Relaxed surfaces of PdTe2In (P-3m1)

Miller indices refer to the conventional cell with roughly a = 4.3 Å, c = 15.1 Å. A slab's termination, or an adsorbate's site, needn't be the most stable one. Unless it was free, the lattice is the bulk crystal's, which may come from another functional.

A (0001) slab (2 In, 2 Pd and 4 Te atoms), relaxed in r2SCAN+rVV10:
8
Lattice="4.2523 0 0 -2.1261 3.6826 0 0 0 26.1393" pbc="T T F"
Te 0 2.455 7.175
In 0 0 8.572
Te 0 0 11.348
Pd 2.126 1.228 12.353
Pd 0 2.455 13.786
Te 0 0 14.791
In 0 0 17.567
Te 2.126 1.228 18.964
